Relaxed structures: AgIn2 with Pd on 1 of 8 Ag sites

The cell and atoms relaxed within their starting symmetry. The learned potential PET-MAD chose the sites of any additives.

The crystal (Ag7In16Pd), relaxed in r2SCAN:
{"group": "I422", "cell": {"a": 9.717, "c": 11.239}, "sites": [["Ag", "2a", 0, 0, 0], ["Ag", "4c", 0, 0.5, 0], ["Ag", "4d", 0, 0.5, 0.25], ["Ag", "4e", 0, 0, 0.2476], ["In", "16k", 0.0913, 0.244, 0.6215], ["In", "16k", 0.0975, 0.2505, 0.1253], ["Pd", "2b", 0, 0, 0.5]]}
